Relaxed structures: Pnma Sb2Se3(100) on Pnma LaInO3(100)

2 cells of Sb2Se3(100) on 2 of LaInO3(100), with [010] along [010]; the film is strained by +3.0% and −1.6% in the plane and −0.4% along its normal. The learned potential PET-MAD placed the film on the substrate, for up to three pairs of terminations. DFT then relaxed up to 6 Å on each side of the interface, with the rest of the substrate held and the rest of the film rigid, and the same atoms of each slab alone.

The interface (28 In, 28 La, 84 O, 32 Sb and 48 Se atoms), relaxed in r2SCAN+rVV10:
220
Lattice="0 8.2268 0 -11.4469 0 0 0 0 57.6" pbc="T T F"
O -7.667 0.142 6.716
O -1.944 0.142 6.716
O -7.669 3.973 6.715
O -1.945 3.973 6.715
O -10.794 2.057 7.308
O -5.07 2.057 7.308
La -8.436 6.172 7.375
La -2.712 6.172 7.375
In -5.809 0.11 7.657
In -0.085 0.11 7.657
In -5.81 4.004 7.656
In -0.087 4.004 7.656
O -6.133 6.168 7.75
O -0.41 6.168 7.75
La -8.516 2.059 7.78
La -2.792 2.059 7.78
O -9.753 4.598 8.723
O -4.029 4.598 8.723
O -9.754 7.744 8.723
O -4.031 7.744 8.723
O -6.788 0.428 9.51
O -1.064 0.428 9.51
O -6.791 3.676 9.506
O -1.068 3.676 9.506
O -9.232 2.056 10.242
O -3.508 2.056 10.242
La -11.325 6.171 10.203
La -5.601 6.171 10.203
In -8.608 0.021 10.541
In -2.885 0.021 10.541
In -8.608 4.093 10.542
In -2.885 4.093 10.542
O -7.983 6.17 10.712
O -2.259 6.17 10.712
La -5.81 2.055 10.917
La -0.087 2.055 10.917
O -10.326 4.61 11.742
O -4.603 4.61 11.742
O -10.326 7.731 11.742
O -4.603 7.731 11.742
O -7.465 0.496 12.354
O -1.741 0.496 12.354
O -7.465 3.617 12.354
O -1.741 3.617 12.354
La -8.675 6.17 13.215
La -2.951 6.17 13.215
O -10.793 2.057 13.263
O -5.069 2.057 13.263
In -5.723 0 13.533
In 0 0 13.533
In -5.723 4.113 13.533
In 0 4.113 13.533
O -6.378 6.17 13.804
O -0.654 6.17 13.804
La -8.496 2.057 13.851
La -2.772 2.057 13.851
O -9.706 4.61 14.712
O -3.982 4.61 14.712
O -9.706 7.731 14.712
O -3.982 7.731 14.712
O -6.844 0.496 15.324
O -1.121 0.496 15.324
O -6.844 3.617 15.324
O -1.121 3.617 15.324
O -9.239 2.057 16.233
O -3.516 2.057 16.233
La -11.357 6.17 16.185
La -5.634 6.17 16.185
In -8.585 0 16.504
In -2.862 0 16.504
In -8.585 4.113 16.504
In -2.862 4.113 16.504
La -5.813 2.057 16.822
La -0.089 2.057 16.822
O -7.931 6.17 16.774
O -2.208 6.17 16.774
O -10.326 4.61 17.683
O -4.603 4.61 17.683
O -10.326 7.731 17.683
O -4.603 7.731 17.683
O -7.465 0.496 18.295
O -1.741 0.496 18.295
O -7.465 3.617 18.295
O -1.741 3.617 18.295
O -10.793 2.057 19.203
O -5.069 2.057 19.203
La -8.675 6.17 19.156
La -2.951 6.17 19.156
In -5.723 0 19.474
In 0 0 19.474
In -5.723 4.113 19.474
In 0 4.113 19.474
O -6.378 6.17 19.744
O -0.654 6.17 19.744
La -8.496 2.057 19.792
La -2.772 2.057 19.792
O -9.706 4.61 20.653
O -3.982 4.61 20.653
O -9.706 7.731 20.653
O -3.982 7.731 20.653
O -6.873 3.589 21.234
O -6.87 0.513 21.253
O -1.131 0.478 21.272
O -1.133 3.66 21.271
La -11.395 6.164 22.119
La -5.617 6.177 22.067
O -9.218 2.05 22.238
O -3.475 2.067 22.219
In -8.581 4.111 22.415
In -8.577 8.224 22.45
In -2.861 0 22.489
In -2.853 4.13 22.495
O -7.928 6.163 22.686
La -5.8 2.063 22.761
La -0.124 2.084 22.771
O -2.263 6.181 22.855
O -4.732 4.46 23.434
O -4.757 7.907 23.433
O -10.354 4.557 23.538
O -10.313 7.708 23.584
O -1.698 0.56 24.258
O -1.666 3.577 24.274
O -7.481 3.668 24.281
O -7.551 0.441 24.376
La -8.662 6.098 25.034
O -10.77 2.014 25.181
O -5.41 2.075 25.316
In -5.654 4.242 25.311
La -2.816 6.188 25.343
In -5.682 8.124 25.317
In -11.396 8.207 25.336
In -11.36 4.144 25.407
O -6.413 6.17 25.641
O -0.481 6.188 25.636
La -8.548 2.158 25.721
La -2.989 2.079 25.791
O -3.821 4.307 26.231
O -3.831 8.07 26.217
O -9.437 4.292 26.332
O -9.607 7.783 26.615
Se -1.156 3.971 27.883
Se -1.042 0.179 27.962
Sb -10.451 6.684 28.129
Sb -10.876 2.243 28.674
Se -3.997 6.167 28.711
Se -4.183 2.006 28.82
Se -8.828 8.198 29.783
Se -8.751 4.104 29.862
Sb -3.063 4.088 30.1
Sb -3.171 8.176 30.253
Sb -6.766 6.216 30.754
Sb -6.873 2.239 30.873
Se -0.267 6.118 30.962
Se -0.338 2.088 31.078
Se -5.251 4.17 31.88
Se -5.28 8.161 31.928
Sb -10.072 4.088 32.148
Sb -10.173 7.956 32.087
Se -8.172 6.181 32.942
Se -8.194 2.079 33.033
Se -2.409 0.2 33.899
Se -2.409 4.313 33.899
Sb -4.17 2.283 34.673
Sb -4.17 6.397 34.673
Se -10.963 2.253 34.891
Se -10.963 6.366 34.891
Se -6.068 0.2 35.765
Se -6.068 4.313 35.765
Sb -0.834 0.196 36.064
Sb -0.834 4.309 36.064
Sb -8.366 2.275 36.729
Sb -8.366 6.389 36.729
Se -3.104 2.268 37.039
Se -3.104 6.382 37.039
Se -9.663 0.218 37.911
Se -9.663 4.331 37.911
Sb -5.017 0.193 38.139
Sb -5.017 4.306 38.139
Se -6.778 2.273 38.896
Se -6.778 6.386 38.896
Se -1.056 0.222 39.866
Se -1.056 4.335 39.866
Sb -10.742 2.255 40.641
Sb -10.742 6.369 40.641
Se -3.941 2.271 40.863
Se -3.941 6.384 40.863
Se -8.834 0.212 41.727
Se -8.834 4.326 41.727
Sb -2.631 0.22 42.034
Sb -2.631 4.334 42.034
Sb -6.549 2.256 42.704
Sb -6.549 6.369 42.704
Se -0.35 2.254 43.013
Se -0.35 6.368 43.013
Se -5.245 0.197 43.887
Se -5.245 4.311 43.887
Sb -9.886 0.215 44.1
Sb -9.886 4.329 44.1
Se -8.128 2.255 44.875
Se -8.128 6.369 44.875
Se -2.409 0.2 45.849
Se -2.409 4.313 45.849
Sb -4.189 2.257 46.656
Sb -4.189 6.371 46.656
Se -10.943 2.253 46.904
Se -10.943 6.367 46.904
Se -6.077 0.196 47.721
Se -6.077 4.309 47.721
Sb -0.899 0.199 48.025
Sb -0.899 4.313 48.025
Sb -8.571 2.255 48.847
Sb -8.571 6.368 48.847
Se -3.053 2.25 48.978
Se -3.053 6.364 48.978
Se -9.76 0.195 50.09
Sb -5.121 0.2 50.104
Se -9.76 4.308 50.09
Sb -5.121 4.314 50.104
Se -6.774 2.255 50.944
Se -6.774 6.368 50.944

The strained slab of Pnma Sb2Se3(100) alone (32 Sb and 48 Se atoms), relaxed in r2SCAN+rVV10:
80
Lattice="0 8.2268 0 -11.4469 0 0 0 0 38.4" pbc="T T F"
Se -1.032 0.3 7.682
Se -1.032 4.413 7.682
Sb -10.823 2.36 8.515
Se -4 2.355 8.529
Sb -10.823 6.473 8.515
Se -4 6.468 8.529
Se -8.787 0.295 9.631
Se -8.787 4.409 9.631
Sb -2.817 0.298 9.785
Sb -2.817 4.411 9.785
Sb -6.608 2.357 10.573
Sb -6.608 6.471 10.573
Se -0.325 2.355 10.9
Se -0.325 6.469 10.9
Se -5.204 0.297 11.682
Se -5.204 4.411 11.682
Sb -9.89 0.29 11.968
Sb -9.89 4.404 11.968
Se -8.088 2.354 12.763
Se -8.088 6.467 12.763
Se -2.397 0.307 13.701
Se -2.397 4.421 13.701
Sb -4.157 2.391 14.475
Sb -4.157 6.505 14.475
Se -10.95 2.36 14.693
Se -10.95 6.474 14.693
Se -6.055 0.307 15.567
Se -6.055 4.421 15.567
Sb -0.821 0.304 15.866
Sb -0.821 4.417 15.866
Sb -8.353 2.383 16.531
Sb -8.353 6.497 16.531
Se -3.091 2.376 16.841
Se -3.091 6.49 16.841
Se -9.65 0.326 17.712
Se -9.65 4.439 17.712
Sb -5.004 0.3 17.941
Sb -5.004 4.414 17.941
Se -6.765 2.381 18.698
Se -6.765 6.494 18.698
Se -1.043 0.33 19.668
Se -1.043 4.443 19.668
Sb -10.729 2.363 20.443
Sb -10.729 6.476 20.443
Se -3.928 2.378 20.664
Se -3.928 6.492 20.664
Se -8.82 0.32 21.529
Se -8.82 4.433 21.529
Sb -2.618 0.328 21.836
Sb -2.618 4.441 21.836
Sb -6.536 2.364 22.506
Sb -6.536 6.477 22.506
Se -0.337 2.362 22.815
Se -0.337 6.475 22.815
Se -5.232 0.305 23.689
Se -5.232 4.418 23.689
Sb -9.873 0.323 23.901
Sb -9.873 4.436 23.901
Se -8.115 2.363 24.676
Se -8.115 6.476 24.676
Se -2.397 0.307 25.651
Se -2.397 4.421 25.651
Sb -4.176 2.365 26.458
Sb -4.176 6.479 26.458
Se -10.93 2.361 26.705
Se -10.93 6.475 26.705
Se -6.064 0.304 27.522
Se -6.064 4.417 27.522
Sb -0.886 0.307 27.827
Sb -0.886 4.42 27.827
Sb -8.558 2.362 28.648
Sb -8.558 6.476 28.648
Se -3.04 2.358 28.78
Se -3.04 6.471 28.78
Se -9.747 0.303 29.892
Sb -5.108 0.308 29.906
Se -9.747 4.416 29.892
Sb -5.108 4.421 29.906
Se -6.761 2.362 30.745
Se -6.761 6.476 30.745
